Relaxed surfaces of BN (P63/mmc)

Miller indices refer to the conventional cell with roughly a = 2.5 Å, c = 6.6 Å. A slab's termination, or an adsorbate's site, needn't be the most stable one. Unless it was free, the lattice is the bulk crystal's, which may come from another functional.

A (0001) slab (4 B and 4 N atoms), relaxed in r2SCAN+D4:
8
Lattice="2.4988 0 0 -1.2494 2.164 0 0 0 23.0807" pbc="T T F"
B 1.249 0.721 6.587
N 0 1.443 6.585
N 1.249 0.721 9.889
B 0 1.443 9.889
B 1.249 0.721 13.191
N 0 1.443 13.191
N 1.249 0.721 16.496
B 0 1.443 16.494
